Relaxed point defects in Rb2CdSnTe4 (I-42m)

Each is one defect in a periodic cell, named by the atoms that it adds and removes. Nearby atoms may have rearranged, and its site needn't be the most stable one. Unless it was free, the lattice is the bulk crystal's, which may come from another functional.

One Te vacancy (Cd6Rb12Sn6Te23, charge +2), loosely relaxed in r2SCAN+rVV10:
47
Lattice="-8.8081 8.8081 0 8.8081 8.8081 0 4.4041 4.4041 -11.0937" pbc="T T T"
Rb 4.449 17.485 -11.085
Sn 0.085 17.689 -11.039
Te 1.561 7.316 -9.395
Te -1.49 10.369 -9.4
Te 7.281 10.309 -9.289
Te 5.905 14.708 -9.279
Te 1.504 16.081 -9.277
Te 11.511 11.512 -9.091
Te 2.884 11.687 -9.148
Cd -0.017 8.788 -7.464
Cd 8.742 8.741 -7.428
Rb 4.401 8.762 -7.402
Rb -0.053 13.196 -7.388
Sn 4.432 13.224 -7.446
Rb 8.7 13.369 -7.439
Rb 4.553 17.497 -7.447
Sn -5.176 12.416 -6.667
Te 10.398 10.398 -5.682
Te 5.95 11.707 -5.684
Te 2.907 14.751 -5.697
Te 1.538 10.332 -5.589
Te 2.879 5.965 -5.537
Te -1.486 7.31 -5.462
Te -2.831 11.673 -5.501
Te -1.384 16.214 -5.293
Sn 0.053 8.858 -3.754
Cd 4.397 13.202 -3.773
Rb -0.008 4.421 -3.73
Rb -4.398 8.785 -3.708
Rb 4.452 8.95 -3.679
Rb 0.152 13.259 -3.676
Cd 4.515 4.527 -3.58
Sn 0.168 17.768 -3.583
Te 1.562 7.34 -1.992
Te -1.462 10.373 -1.994
Te -2.857 5.949 -1.911
Te 7.385 10.424 -1.827
Te 2.941 11.728 -1.763
Te 1.618 16.198 -1.795
Te 2.986 2.985 -1.735
Te -2.745 14.859 -1.694
Cd 8.183 8.198 -0.322
Sn -4.327 4.475 -0.066
Rb 0.035 4.559 -0.058
Rb -4.245 8.84 -0.06
Cd -0.046 8.759 -0.064
Rb 4.272 8.847 -0.009

One Te vacancy (Cd6Rb12Sn6Te23, charge +1, atomic moments summing to 0.6 μB), relaxed in r2SCAN+rVV10:
47
Lattice="-8.8081 8.8081 0 8.8081 8.8081 0 4.4041 4.4041 -11.0937" pbc="T T T"
Rb 4.441 17.523 -11.085
Sn 0.089 17.698 -11.045
Te 1.555 7.322 -9.362
Te -1.481 10.357 -9.358
Te 7.302 10.316 -9.272
Te 5.923 14.722 -9.262
Te 1.509 16.109 -9.262
Te 11.564 11.568 -9.224
Te 2.891 11.691 -9.129
Cd -0.011 8.789 -7.435
Rb 4.418 8.763 -7.399
Rb -0.048 13.218 -7.387
Sn 4.439 13.238 -7.431
Rb 8.739 13.338 -7.431
Rb 4.523 17.538 -7.435
Cd 8.814 8.818 -7.349
Sn -5.233 12.375 -6.702
Te 5.948 11.711 -5.667
Te 2.912 14.752 -5.672
Te 2.888 5.981 -5.564
Te 1.544 10.339 -5.558
Te 1.654 19.267 -5.577
Te -2.828 11.682 -5.547
Te -1.493 7.304 -5.438
Te -1.463 16.138 -5.394
Cd 4.393 13.196 -3.752
Rb 0.023 4.423 -3.718
Rb -4.385 8.826 -3.708
Sn 0.052 8.853 -3.735
Rb 4.446 8.91 -3.686
Rb 0.107 13.248 -3.688
Cd 4.509 4.512 -3.631
Sn 0.099 17.701 -3.628
Te 1.555 7.339 -1.959
Te -1.466 10.36 -1.964
Te -2.856 5.945 -1.894
Te 7.295 10.423 -1.867
Te 1.623 16.093 -1.853
Te 2.93 11.722 -1.753
Te -5.821 11.792 -1.731
Te -2.773 14.834 -1.748
Cd -0.563 17.051 -0.402
Rb 0.026 4.524 -0.054
Rb -4.281 8.833 -0.055
Sn -4.335 4.469 -0.046
Cd -0.037 8.771 -0.041
Rb 4.311 8.843 -0.004

One Cd vacancy (Cd5Rb12Sn6Te24, charge -2), relaxed in r2SCAN+rVV10:
47
Lattice="-8.8081 8.8081 0 8.8081 8.8081 0 4.4041 4.4041 -11.0937" pbc="T T T"
Sn 0.029 8.833 -10.994
Cd 4.35 13.164 -11.035
Te 7.313 10.341 -9.429
Te 1.529 16.113 -9.426
Te 1.518 7.305 -9.201
Te -1.501 10.319 -9.201
Te 5.917 14.73 -9.23
Te 5.991 5.993 -9.138
Te 2.862 11.683 -9.099
Te 2.78 20.382 -8.967
Sn -4.386 13.228 -7.581
Rb 4.496 8.816 -7.4
Cd 8.754 8.753 -7.448
Sn 4.419 13.239 -7.357
Rb 8.748 13.19 -7.383
Rb 0.013 13.306 -7.396
Rb 4.373 17.558 -7.385
Cd -0.045 8.758 -7.3
Te 2.91 5.93 -5.726
Te -2.884 11.713 -5.722
Te 10.279 10.294 -5.565
Te 7.287 7.304 -5.452
Te 1.513 10.324 -5.462
Te 5.919 11.718 -5.548
Te 2.905 14.729 -5.534
Te -1.532 7.285 -5.323
Cd 4.371 4.375 -3.824
Rb 0.089 4.394 -3.723
Rb 4.377 8.792 -3.714
Rb -4.409 8.9 -3.719
Rb -0.023 13.177 -3.712
Sn 0.031 8.836 -3.615
Sn 8.825 8.826 -3.65
Cd 4.363 13.16 -3.616
Te 7.207 10.44 -2.156
Te 1.628 16.013 -2.155
Te 5.924 5.925 -1.945
Te -1.51 10.338 -1.856
Te 2.9 2.908 -1.808
Te 1.529 7.3 -1.848
Te -2.892 5.916 -1.745
Te 2.879 11.686 -1.612
Sn -4.36 13.252 -0.101
Rb -0.032 4.212 -0.011
Rb -4.608 8.766 -0.018
Rb 4.68 8.819 -0.01
Rb 0.013 13.501 -0.009

One Cd vacancy (Cd5Rb12Sn6Te24, charge -1, atomic moments summing to 0.6 μB), relaxed in r2SCAN+rVV10:
47
Lattice="-8.8081 8.8081 0 8.8081 8.8081 0 4.4041 4.4041 -11.0937" pbc="T T T"
Rb 9.02 13.211 -11.089
Sn 0.027 8.835 -11.021
Cd 4.349 13.16 -11.034
Te 7.303 10.332 -9.401
Te 1.513 16.105 -9.397
Te 5.875 5.878 -9.279
Te 1.521 7.313 -9.238
Te -1.5 10.325 -9.241
Te 5.913 14.722 -9.212
Te 2.879 11.681 -9.073
Te 2.807 20.411 -8.969
Sn 4.415 4.414 -7.482
Cd 8.748 8.75 -7.451
Rb 4.474 8.81 -7.407
Rb 8.747 13.228 -7.389
Rb -0.014 13.301 -7.402
Rb 4.411 17.559 -7.383
Cd -0.041 8.766 -7.316
Sn 4.424 13.241 -7.34
Te 2.913 5.947 -5.688
Te -2.87 11.718 -5.684
Te 1.513 19.119 -5.617
Te 1.537 10.319 -5.48
Te 5.921 11.71 -5.536
Te 2.896 14.729 -5.525
Te -1.521 16.088 -5.463
Te -1.513 7.281 -5.327
Cd 4.368 4.371 -3.783
Rb 0.087 4.407 -3.733
Rb 4.369 8.815 -3.704
Sn 8.847 8.848 -3.724
Rb -4.41 8.91 -3.725
Rb -0.011 13.189 -3.705
Sn 0.038 8.85 -3.632
Cd 4.346 13.148 -3.624
Te 7.282 10.404 -2.11
Te 1.585 16.074 -2.13
Te 1.526 7.31 -1.861
Te -1.507 10.337 -1.86
Te -2.875 14.721 -1.904
Te -2.896 5.913 -1.774
Te -5.914 11.696 -1.771
Te 2.877 11.668 -1.618
Sn 4.439 4.439 -0.076
Rb -0.06 4.326 -0.026
Rb -4.51 8.758 -0.031
Rb 0.004 13.426 -0.005

One Sn vacancy (Cd6Rb12Sn5Te24, charge -4), relaxed in r2SCAN+rVV10:
47
Lattice="-8.8081 8.8081 0 8.8081 8.8081 0 4.4041 4.4041 -11.0937" pbc="T T T"
Sn 0.042 8.81 -11.05
Cd 4.344 13.164 -11.008
Cd 4.383 4.388 -10.63
Te 7.297 10.325 -9.406
Te -2.708 14.905 -9.356
Te 1.522 16.109 -9.399
Te 1.527 7.279 -9.251
Te -1.499 10.316 -9.286
Te 2.689 20.302 -9.286
Te 5.942 14.733 -9.141
Te 2.848 11.651 -9.006
Cd 8.748 8.748 -7.476
Rb 4.468 8.61 -7.396
Sn 4.432 13.224 -7.355
Rb 8.976 13.182 -7.399
Rb -0.209 13.254 -7.396
Rb 4.4 17.79 -7.403
Cd -0.05 8.751 -7.326
Te 5.926 11.697 -5.571
Te 2.89 14.736 -5.599
Te 1.49 19.089 -5.564
Te 2.668 6.155 -5.542
Te 1.53 10.348 -5.518
Te -2.672 11.486 -5.503
Te -1.556 7.258 -5.372
Te -1.504 16.104 -5.412
Cd 4.389 4.414 -4.22
Rb 0.077 4.418 -3.704
Sn 0.024 8.834 -3.672
Rb 4.344 8.79 -3.698
Rb -4.403 8.886 -3.697
Rb -0.018 13.161 -3.7
Cd 4.362 13.188 -3.655
Sn 0.028 17.639 -3.646
Te 2.966 2.979 -1.972
Te 5.896 5.899 -2.049
Te 7.292 10.333 -1.926
Te 1.517 16.113 -1.898
Te -2.873 5.922 -1.796
Te 1.488 7.319 -1.805
Te -1.49 10.306 -1.812
Te 2.879 11.675 -1.696
Sn -4.353 13.259 -0.159
Rb 0.054 4.309 -0.042
Rb 4.506 8.738 -0.03
Rb -4.496 8.864 -0.044
Rb -0.07 13.311 -0.031

One Sn vacancy (Cd6Rb12Sn5Te24, charge -3, atomic moments summing to 0.6 μB), relaxed in r2SCAN+rVV10:
47
Lattice="-8.8081 8.8081 0 8.8081 8.8081 0 4.4041 4.4041 -11.0937" pbc="T T T"
Sn 0.034 8.819 -11.059
Cd 4.35 13.167 -11.022
Cd 4.415 4.42 -10.862
Te 7.303 10.321 -9.354
Te 11.57 11.594 -9.354
Te -2.728 14.858 -9.398
Te 1.52 7.279 -9.28
Te -1.5 10.322 -9.291
Te 1.525 16.123 -9.349
Te 5.932 14.738 -9.149
Te 2.861 11.65 -9.024
Rb 4.448 8.599 -7.4
Cd 8.752 8.752 -7.419
Rb -0.183 13.244 -7.4
Sn 4.427 13.227 -7.361
Rb 8.953 13.197 -7.392
Rb 4.403 17.806 -7.389
Cd -0.048 8.747 -7.341
Te 5.92 11.689 -5.588
Te 2.889 14.741 -5.607
Te 2.699 6.082 -5.535
Te 1.525 10.331 -5.517
Te 10.3 10.298 -5.524
Te -2.69 11.535 -5.498
Te -1.561 7.259 -5.388
Te -1.529 16.079 -5.416
Cd 4.406 4.418 -4.127
Rb 0.064 4.417 -3.695
Sn 0.012 8.827 -3.682
Rb 4.346 8.776 -3.699
Rb -4.392 8.889 -3.7
Rb -0.011 13.163 -3.695
Cd 4.367 13.189 -3.672
Sn 0.008 17.621 -3.675
Te 2.949 2.957 -1.898
Te 5.901 5.905 -1.895
Te 7.29 10.327 -1.947
Te 1.521 16.11 -1.931
Te -2.879 5.919 -1.806
Te 1.487 7.316 -1.829
Te -1.489 10.31 -1.832
Te 2.884 11.683 -1.708
Sn -4.388 13.224 -0.085
Rb 0.02 4.36 -0.032
Rb -4.432 8.823 -0.035
Rb 4.428 8.787 -0.025
Rb -0.022 13.254 -0.017

One interstitial Te atom (Cd6Rb12Sn6Te25, charge -2), loosely relaxed in r2SCAN+rVV10:
49
Lattice="-8.8081 8.8081 0 8.8081 8.8081 0 4.4041 4.4041 -11.0937" pbc="T T T"
Sn -0.009 8.931 -11.069
Cd 4.37 13.066 -11.074
Te 11.463 11.521 -9.789
Te 5.926 6.149 -9.605
Te 1.447 16.036 -9.362
Te 1.498 7.331 -9.322
Te -1.747 10.337 -9.304
Te 7.303 10.309 -9.314
Te 5.985 14.55 -9.19
Te 2.82 11.622 -9.097
Rb 4.4 8.811 -7.451
Te -4.454 11.567 -7.548
Rb 9.077 13.118 -7.49
Cd -0.136 8.773 -7.44
Sn 4.444 13.087 -7.384
Rb -0.099 13.157 -7.401
Rb 4.395 17.101 -7.388
Cd -0.058 17.522 -7.38
Sn 5.303 5.311 -6.891
Te 2.84 6.053 -5.578
Te 1.479 10.298 -5.555
Te 6.004 11.616 -5.629
Te 2.886 14.546 -5.596
Te 1.631 19.046 -5.582
Te -1.48 7.212 -5.403
Te -1.555 16.007 -5.37
Te -2.582 11.56 -5.073
Rb 0.117 4.355 -3.766
Cd 4.297 4.351 -3.779
Rb -4.406 8.801 -3.705
Sn 0.027 8.811 -3.683
Rb 4.377 8.818 -3.707
Sn 8.832 8.874 -3.713
Cd 4.465 13.073 -3.672
Rb 0.121 13.21 -3.589
Te 7.257 10.439 -2.001
Te 1.56 16.135 -1.963
Te -2.861 5.928 -1.904
Te 5.858 5.915 -1.917
Te 1.534 7.259 -1.911
Te 2.852 2.895 -1.776
Te -1.493 10.236 -1.815
Te 2.904 11.687 -1.716
Sn 4.401 4.431 -0.058
Rb -0.069 4.485 -0.077
Rb 4.372 8.852 -0.096
Cd 8.748 8.863 -0.057
Rb -4.467 8.757 -0.02
Rb -0.033 13.127 -0.04

One interstitial Te atom (Cd6Rb12Sn6Te25, charge -1, atomic moments summing to 0.6 μB), relaxed in r2SCAN+rVV10:
49
Lattice="-8.8081 8.8081 0 8.8081 8.8081 0 4.4041 4.4041 -11.0937" pbc="T T T"
Sn 0.036 8.855 -11.091
Cd 4.334 13.078 -11.092
Te 11.377 11.533 -10.041
Te 6.01 6.055 -9.485
Te 1.522 7.284 -9.335
Te -1.579 10.283 -9.321
Te 7.313 10.309 -9.288
Te 1.528 16.071 -9.332
Te 5.975 14.552 -9.223
Te 2.836 11.608 -9.107
Te -4.885 11.579 -7.647
Rb 9.134 13.08 -7.495
Cd -0.04 8.741 -7.411
Rb 4.411 8.807 -7.432
Sn 4.448 13.101 -7.405
Rb -0.054 13.168 -7.405
Rb 4.573 17.142 -7.353
Cd -0.04 17.513 -7.384
Sn 5.145 5.167 -6.849
Te 6.015 11.647 -5.637
Te 2.907 14.582 -5.619
Te 2.808 6.123 -5.506
Te 1.493 10.331 -5.539
Te 1.609 19.018 -5.544
Te -1.438 7.201 -5.389
Te -1.578 16.007 -5.433
Te -2.727 11.738 -5.156
Rb 0.09 4.329 -3.745
Cd 4.17 4.414 -3.671
Rb -4.38 8.801 -3.704
Sn 0.042 8.826 -3.688
Rb 4.392 8.867 -3.698
Cd 4.476 13.122 -3.703
Sn 0.013 17.623 -3.699
Rb 0.094 13.235 -3.626
Te 7.251 10.39 -2.001
Te 1.583 16.081 -1.975
Te 5.841 5.923 -1.893
Te 1.514 7.268 -1.916
Te -1.489 10.286 -1.87
Te -2.849 5.919 -1.848
Te 2.902 11.725 -1.753
Te 2.846 2.861 -1.673
Cd 0.036 0.062 -0.089
Rb 4.254 8.882 -0.114
Rb -0.035 4.444 -0.027
Rb -4.399 8.748 -0.019
Rb 0.009 13.13 -0.02
Sn -4.377 13.236 0.001

One interstitial Rb atom (Cd6Rb13Sn6Te24, charge +1), relaxed in r2SCAN+rVV10:
49
Lattice="-8.8081 8.8081 0 8.8081 8.8081 0 4.4041 4.4041 -11.0937" pbc="T T T"
Rb 8.833 13.253 -11.067
Cd 4.316 13.194 -10.988
Te 1.228 16.282 -9.632
Te 7.086 10.529 -9.476
Te -1.298 10.428 -9.436
Te 1.558 7.261 -9.303
Te 5.935 5.947 -9.249
Te 2.84 11.657 -9.053
Te 11.678 11.734 -9.102
Te 5.662 14.8 -8.975
Cd 8.519 9.077 -7.562
Rb 8.745 13.345 -7.462
Rb 5.024 18.127 -7.543
Sn 4.39 4.54 -7.415
Cd 0.034 8.761 -7.398
Rb 4.394 8.776 -7.431
Rb 0.002 13.182 -7.372
Sn 4.437 12.981 -7.205
Rb 2.57 16.271 -6.717
Te 2.797 6.032 -5.704
Te 6.209 11.426 -5.733
Te 10.301 10.477 -5.623
Te -1.378 16.124 -5.552
Te -1.6 7.306 -5.452
Te 1.45 10.267 -5.457
Te -2.909 11.936 -5.54
Te 3.059 13.757 -4.932
Sn 8.825 8.935 -3.773
Rb 0.038 4.5 -3.745
Cd 4.215 4.536 -3.724
Sn -0.06 8.802 -3.659
Rb 4.338 8.774 -3.741
Rb -4.388 8.888 -3.666
Rb -0.144 13.191 -3.582
Cd 5.035 12.508 -3.36
Te 7.26 10.353 -1.959
Te 1.478 16.19 -1.989
Te 2.737 2.935 -1.852
Te 5.846 6.043 -1.885
Te -1.533 10.337 -1.86
Te -2.813 5.899 -1.817
Te 1.461 7.344 -1.849
Te 2.85 11.615 -1.537
Sn 4.159 4.634 -0.21
Rb -4.416 8.844 -0.076
Sn -4.288 4.384 -0.015
Rb -0.058 4.4 -0.008
Cd 8.77 8.805 -0.011
Rb -0.052 13.288 -0.005

One interstitial Cd atom (Cd7Rb12Sn6Te24, charge +2), relaxed in r2SCAN+rVV10:
49
Lattice="-8.8081 8.8081 0 8.8081 8.8081 0 4.4041 4.4041 -11.0937" pbc="T T T"
Cd 4.342 13.22 -11.04
Te 1.527 7.36 -9.413
Te -1.521 10.402 -9.433
Te 7.297 10.421 -9.362
Te 1.536 16.161 -9.355
Te 5.918 5.963 -9.286
Te 11.698 11.758 -9.169
Te 5.947 14.809 -9.224
Te 2.862 11.723 -9.053
Cd -0.021 8.867 -7.619
Sn 4.427 4.492 -7.462
Cd 8.771 8.84 -7.46
Sn 4.442 13.304 -7.475
Rb 4.475 8.826 -7.422
Rb -0.041 13.337 -7.43
Rb 8.821 13.283 -7.433
Rb 4.375 17.696 -7.444
Te 2.906 5.998 -5.692
Te -2.883 11.778 -5.689
Te 10.32 10.384 -5.599
Te 7.306 7.352 -5.485
Te -1.42 7.469 -5.482
Te 1.483 10.338 -5.55
Te 5.899 11.806 -5.521
Te 2.947 14.76 -5.525
Cd 5.567 14.418 -4.28
Cd 3.322 12.181 -4.215
Sn 8.841 8.896 -3.765
Rb 0.216 4.439 -3.689
Cd 4.37 4.433 -3.746
Rb 4.415 8.682 -3.686
Rb -4.447 9.09 -3.683
Rb -0.179 13.281 -3.689
Sn 0.045 8.927 -3.573
Te 7.301 10.408 -2.017
Te 1.538 16.163 -2.009
Te 1.511 7.353 -1.857
Te -1.526 10.395 -1.853
Te 5.911 5.966 -1.841
Te 2.896 2.961 -1.734
Te -2.763 6.097 -1.639
Te 2.743 11.595 -1.571
Cd 8.771 8.829 -0.078
Sn 4.405 13.271 -0.107
Rb 0.04 4.425 -0.002
Sn 4.429 4.492 -0.01
Rb 4.497 8.811 -0.006
Rb -4.448 8.913 -0.004
Rb -0.057 13.365 -0.009

One interstitial Cd atom (Cd7Rb12Sn6Te24, charge +1, atomic moments summing to 0.6 μB), relaxed in r2SCAN+rVV10:
49
Lattice="-8.8081 8.8081 0 8.8081 8.8081 0 4.4041 4.4041 -11.0937" pbc="T T T"
Rb 4.437 8.845 -11.084
Rb -0.03 13.308 -11.092
Cd 4.358 13.238 -11.024
Te 1.527 7.355 -9.431
Te -1.519 10.394 -9.442
Te 5.928 5.977 -9.252
Te 7.297 10.41 -9.342
Te 6.003 14.867 -9.316
Te 1.532 16.162 -9.345
Te 2.816 11.681 -9.154
Te 11.69 11.751 -9.136
Cd -0.021 8.857 -7.617
Sn 4.436 13.311 -7.518
Sn 4.433 4.49 -7.445
Cd 8.777 8.837 -7.438
Rb 4.455 8.866 -7.423
Rb -0.003 13.329 -7.419
Rb 8.797 13.286 -7.43
Rb 4.409 17.66 -7.431
Te 2.9 5.989 -5.677
Te -2.874 11.775 -5.67
Te 1.479 10.352 -5.575
Te 10.326 10.388 -5.582
Te -1.43 7.444 -5.491
Te 7.302 7.355 -5.462
Te 5.96 11.747 -5.489
Te 2.882 14.831 -5.475
Cd 3.347 12.213 -4.285
Cd 5.506 14.371 -4.327
Rb 0.181 4.435 -3.682
Cd 4.372 4.435 -3.733
Rb 4.422 8.724 -3.68
Sn 8.843 8.9 -3.733
Rb -4.438 9.054 -3.682
Rb -0.147 13.295 -3.683
Sn 0.044 8.917 -3.591
Te 7.302 10.398 -1.963
Te 1.531 16.169 -1.954
Te 1.522 7.352 -1.863
Te -1.533 10.394 -1.871
Te 5.909 5.973 -1.832
Te 2.9 2.951 -1.725
Te -2.764 6.092 -1.689
Te 2.74 11.616 -1.631
Sn 4.406 13.27 -0.137
Sn 4.427 4.492 -0.001
Rb 4.468 8.814 -0.005
Cd 8.77 8.832 -0.045
Rb -0.052 13.343 -0.005

One interstitial Sn atom (Cd6Rb12Sn7Te24, charge +4), relaxed in r2SCAN+rVV10:
49
Lattice="-8.8081 8.8081 0 8.8081 8.8081 0 4.4041 4.4041 -11.0937" pbc="T T T"
Sn 0.08 8.842 -11.076
Rb 4.391 8.917 -11.087
Rb 8.854 13.227 -11.05
Rb 4.448 17.657 -11.06
Te -1.438 10.359 -9.355
Te 1.466 16.131 -9.379
Te 1.57 7.29 -9.345
Te -2.943 14.602 -9.276
Te 5.985 14.789 -9.317
Te 7.264 10.48 -9.25
Te 2.861 11.778 -9.173
Te 2.935 20.469 -8.958
Cd 7.355 7.897 -8.297
Sn 4.504 13.274 -7.588
Cd 0.028 8.784 -7.378
Rb 4.115 8.86 -7.361
Rb 0 13.001 -7.386
Rb 8.844 13.374 -7.379
Rb 4.837 17.673 -7.391
Sn -4.313 13.217 -7.239
Sn 1.303 16.633 -6.637
Te 5.899 11.759 -5.722
Te 3.082 14.761 -5.586
Te 1.671 19.178 -5.603
Te 2.978 5.918 -5.503
Te 1.543 10.358 -5.484
Te -2.767 11.751 -5.48
Te -1.447 7.302 -5.379
Te -1.25 16.09 -5.424
Rb 0.056 4.465 -3.658
Rb 4.4 8.848 -3.69
Sn 0.066 8.866 -3.666
Rb -4.284 8.877 -3.636
Cd -4.34 13.192 -3.597
Rb 0.151 13.169 -3.622
Sn 8.949 9.053 -3.55
Cd 4.665 12.86 -3.476
Te 1.571 7.329 -1.91
Te -1.493 10.389 -1.925
Te 7.286 10.439 -1.885
Te 1.558 16.175 -1.913
Te -2.867 5.937 -1.844
Te -2.743 14.84 -1.774
Te 2.904 11.667 -1.651
Te 2.945 2.954 -1.6
Sn 4.368 4.728 -0.061
Cd 8.483 8.521 -0.102
Cd -0.014 8.808 -0.065
Rb -4.362 8.755 -0.046

One interstitial Sn atom (Cd6Rb12Sn7Te24, charge +2), relaxed in r2SCAN+rVV10:
49
Lattice="-8.8081 8.8081 0 8.8081 8.8081 0 4.4041 4.4041 -11.0937" pbc="T T T"
Rb 4.378 8.883 -11.081
Sn 8.599 9.037 -11.09
Rb 8.759 13.219 -11.051
Rb 4.343 17.611 -11.01
Cd 4.338 21.908 -10.993
Te -1.037 10.392 -9.607
Te 1.651 7.155 -9.422
Te 0.946 15.986 -9.298
Te 7.106 10.486 -9.25
Te 5.839 14.837 -9.196
Te 2.824 11.737 -9.138
Te -2.947 14.65 -9.139
Te 2.917 20.366 -8.928
Cd 0.289 8.721 -7.479
Sn 4.398 13.239 -7.466
Rb 4.289 8.766 -7.388
Rb -3.151 9.363 -7.429
Rb 8.797 13.268 -7.442
Cd 8.092 8.706 -7.33
Rb -0.14 13.101 -7.326
Sn 2.683 17.062 -7.336
Sn 4.408 4.42 -7.234
Te 5.905 11.7 -5.716
Te 2.791 5.945 -5.578
Te 10.091 10.133 -5.564
Te 2.769 14.635 -5.63
Te 1.564 10.374 -5.521
Te -1.325 7.251 -5.446
Te 7.09 7.122 -5.254
Te -2.927 11.899 -5.268
Rb -4.424 8.783 -3.803
Rb 0.047 4.303 -3.699
Sn 0.098 8.849 -3.7
Rb 4.346 8.879 -3.655
Cd 4.475 13.052 -3.695
Rb 0.051 13.191 -3.598
Sn -0.114 17.466 -3.577
Cd 4.197 4.546 -3.526
Te -2.762 5.9 -2.021
Te -1.508 10.335 -1.989
Te 1.525 7.318 -1.877
Te 7.296 10.282 -1.844
Te 1.511 16.061 -1.848
Te 5.897 5.979 -1.691
Te 2.897 11.695 -1.737
Te 2.807 2.894 -1.626
Sn -4.122 4.309 -0.184
Rb -4.312 8.79 -0.235
Cd -0.064 8.81 -0.014

One interstitial Sn atom (Cd6Rb12Sn7Te24, charge +3, atomic moments summing to 0.6 μB), relaxed in r2SCAN+rVV10:
49
Lattice="-8.8081 8.8081 0 8.8081 8.8081 0 4.4041 4.4041 -11.0937" pbc="T T T"
Sn 0.078 8.832 -11.078
Rb 8.836 13.209 -11.055
Rb 4.437 17.661 -11.064
Te 1.457 16.064 -9.468
Te 1.564 7.28 -9.338
Te -1.435 10.351 -9.346
Te 7.278 10.417 -9.315
Te -2.936 14.628 -9.279
Te 5.991 14.767 -9.277
Te 2.883 11.764 -9.165
Te 2.932 20.47 -8.974
Cd 7.472 7.862 -8.255
Sn 4.514 13.244 -7.53
Cd 0.038 8.784 -7.386
Rb 4.172 8.859 -7.38
Rb 0.025 13.053 -7.391
Rb 8.849 13.3 -7.362
Rb 4.792 17.678 -7.386
Sn -4.327 13.229 -7.271
Sn 1.33 16.775 -6.619
Te 5.937 11.714 -5.69
Te 3.073 14.712 -5.567
Te 2.959 5.948 -5.548
Te 1.554 10.355 -5.492
Te -2.778 11.752 -5.523
Te -1.439 7.304 -5.398
Te -1.329 16.109 -5.387
Te 1.732 19.322 -5.304
Rb 0.012 4.501 -3.651
Sn 0.065 8.871 -3.674
Rb 4.398 8.853 -3.686
Rb -4.255 8.831 -3.632
Cd -4.35 13.222 -3.646
Rb 0.128 13.188 -3.645
Sn 8.902 9.043 -3.537
Cd 4.613 12.936 -3.536
Te 1.57 7.338 -1.914
Te -1.477 10.391 -1.917
Te 1.525 16.155 -1.904
Te -2.857 5.928 -1.823
Te 7.256 10.431 -1.85
Te -2.779 14.834 -1.81
Te 2.913 2.938 -1.721
Te 2.908 11.678 -1.668
Sn 4.387 4.62 -0.109
Cd 8.518 8.562 -0.069
Rb -4.387 8.765 -0.054
Rb 0.002 4.495 0
Cd -0.001 8.815 -0.046

One interstitial Sn atom (Cd6Rb12Sn7Te24, charge +1, atomic moments summing to 0.6 μB), loosely relaxed in r2SCAN+rVV10:
49
Lattice="-8.8081 8.8081 0 8.8081 8.8081 0 4.4041 4.4041 -11.0937" pbc="T T T"
Rb 4.406 8.837 -11.09
Cd 4.342 13.209 -11.085
Rb 8.789 13.183 -11.066
Rb 4.289 17.611 -10.985
Cd 4.328 21.913 -11.029
Te -1.09 10.415 -9.583
Te 1.633 7.184 -9.385
Te 1.049 15.916 -9.254
Te 7.042 10.546 -9.244
Te -2.939 14.658 -9.186
Te 5.826 14.835 -9.164
Te 2.819 11.733 -9.127
Te 2.926 20.382 -8.963
Cd 0.237 8.729 -7.46
Cd 8.136 8.745 -7.425
Rb 4.328 8.771 -7.383
Rb -3.197 9.366 -7.429
Sn 4.403 13.207 -7.424
Rb 8.778 13.244 -7.413
Sn 4.402 4.446 -7.268
Rb -0.139 13.111 -7.333
Sn 2.699 16.927 -7.28
Te 2.789 5.958 -5.595
Te 5.916 11.694 -5.643
Te 1.352 18.95 -5.602
Te 1.525 10.376 -5.515
Te 2.771 14.565 -5.535
Te -1.368 7.248 -5.429
Te 7.15 7.173 -5.315
Te -2.928 11.925 -5.318
Rb -4.432 8.807 -3.812
Rb 0.054 4.303 -3.715
Sn 0.076 8.841 -3.685
Rb 4.36 8.854 -3.649
Cd 4.492 13.043 -3.644
Rb 0.008 13.183 -3.582
Sn -0.074 17.505 -3.619
Cd 4.213 4.564 -3.516
Te -2.755 5.903 -1.968
Te -1.505 10.34 -1.955
Te 1.523 7.32 -1.866
Te 7.291 10.293 -1.887
Te 1.514 16.065 -1.873
Te 2.775 2.844 -1.75
Te 5.957 6.043 -1.804
Te 2.879 11.691 -1.693
Rb -4.354 8.812 -0.204
Sn -4.154 4.332 -0.144
Sn 4.222 4.62 -0.034

Te in place of one Rb atom (Cd6Rb11Sn6Te25, charge +1), relaxed in r2SCAN+rVV10:
48
Lattice="-8.8081 8.8081 0 8.8081 8.8081 0 4.4041 4.4041 -11.0937" pbc="T T T"
Sn 8.826 8.937 -11.072
Rb -0.02 13.166 -11.054
Rb 4.38 17.657 -11.073
Cd -4.343 13.131 -11.024
Sn 8.795 17.516 -10.953
Cd 4.142 13.242 -10.911
Te 1.47 16.123 -9.359
Te 7.3 10.406 -9.326
Te 1.509 7.232 -9.225
Te -1.498 10.3 -9.249
Te -2.812 14.681 -9.198
Te 5.863 14.731 -9.189
Te 2.927 20.46 -9.089
Te 2.732 11.753 -8.954
Rb 4.436 8.816 -7.842
Rb 8.763 13.229 -7.615
Cd 8.714 8.774 -7.425
Sn -4.315 13.208 -7.398
Rb 4.436 17.556 -7.37
Cd -0.062 8.702 -7.303
Sn 4.372 13.267 -7.323
Rb -0.034 13.3 -7.233
Te 2.957 6.033 -5.764
Te 5.896 11.613 -5.69
Te 1.626 19.072 -5.649
Te -2.92 11.712 -5.522
Te -1.622 7.235 -5.357
Te 1.452 10.206 -5.371
Te 2.947 14.71 -5.423
Te 7.298 7.386 -5.326
Rb 0.154 4.335 -4.365
Rb 4.37 8.823 -3.761
Cd 4.26 4.472 -3.728
Cd 4.45 13.005 -3.659
Sn 0.157 17.714 -3.711
Sn -0.091 8.712 -3.593
Rb -4.424 8.89 -3.642
Rb -0.001 13.184 -3.639
Te 5.899 5.948 -1.876
Te -1.583 10.312 -1.868
Te 1.558 16.109 -1.915
Te 7.462 10.442 -1.801
Te -2.758 5.727 -1.671
Te 2.874 11.647 -1.679
Te 2.713 3.04 -1.631
Te 1.293 7.158 -1.602
Te -0.102 4.449 -1.136
Rb 4.471 8.8 -0.063
